Triclinic ScZn2SbSO5 from first principles

ScZn2SbSO5 was modelled from ScZn2SbO6 (R3; itself a constructed crystal) by replacing 16.7% of the O by S in an ordered pattern.

r2SCAN: meta-GGA DFT (our DFT code), gave the structure
HSE06: hybrid DFT (VASP), at the r2SCAN geometry
PBEsol: plane-wave DFT (our DFT code), relaxed for itself

Computing times, on virtual CPUs of a shared AMD EPYC server
Method | k-points | One run
r2SCAN (our DFT code) | 6×6×6 | 1.9 min on 1 CPU
PBEsol (our DFT code) | 6×6×6 | 83 s on 1 CPU
r2SCAN+rVV10 (our DFT code) | 6×6×6 | 82 s on 1 CPU
SCAN+rVV10 (VASP) | 6×6×6 | not given
HSE06 (VASP) | 3×3×3 | not given
HSE12 (VASP) | 3×3×3 | not given
One run is the wall time to compute the 10-atom cell from scratch, at fixed geometry with those k-points, plus any analysis of its bands, orbitals and charges, which differs between methods.

Spin-orbit coupling is left out of the properties listed below, though the crystal holds Sb. The formation energy's elemental references include the S8 molecule.

data_ScZn2SbSO5
_symmetry_space_group_name_H-M 'P1'
_symmetry_Int_Tables_number 1
_cell_length_a 5.29
_cell_length_b 5.488
_cell_length_c 5.603
_cell_angle_alpha 115.68
_cell_angle_beta 91.01
_cell_angle_gamma 117.86
loop_
_atom_site_label
_atom_site_fract_x
_atom_site_fract_y
_atom_site_fract_z
S1 0.8794 0.0873 0.6279
O1 0.1701 0.7464 0.6688
O2 0.5443 0.468 0.6326
O3 0.1136 0.7657 0.1627
O4 0.6809 0.0455 0.1119
O5 0.4127 0.4338 0.1034
Sc1 0.7714 0.5076 0.3303
Zn1 0.0303 0.0103 0.0007
Zn2 0.431 0.039 0.5479
Sb1 0.3243 0.6125 0.8879

At 0 K, r2SCAN finds no imaginary vibration at the zone centre. Its r2SCAN energy of mixing from ScZn2SbO6 and ScZn2SbS6 in the R3 structure is +61 meV/atom.

Property | Method and value
Band gap (eV) | r2SCAN gives 2.19, HSE06 gives 3.00, PBEsol gives 1.53
Formation energy (eV/atom) | r2SCAN gives −1.898, PBEsol gives −1.746
Volume per atom (Å³) | r2SCAN gives 12.46, PBEsol gives 12.39
Mean static permittivity | r2SCAN gives 17.9, PBEsol gives 19.3

In r2SCAN the gap is direct; the valence edge is mainly S p and O p.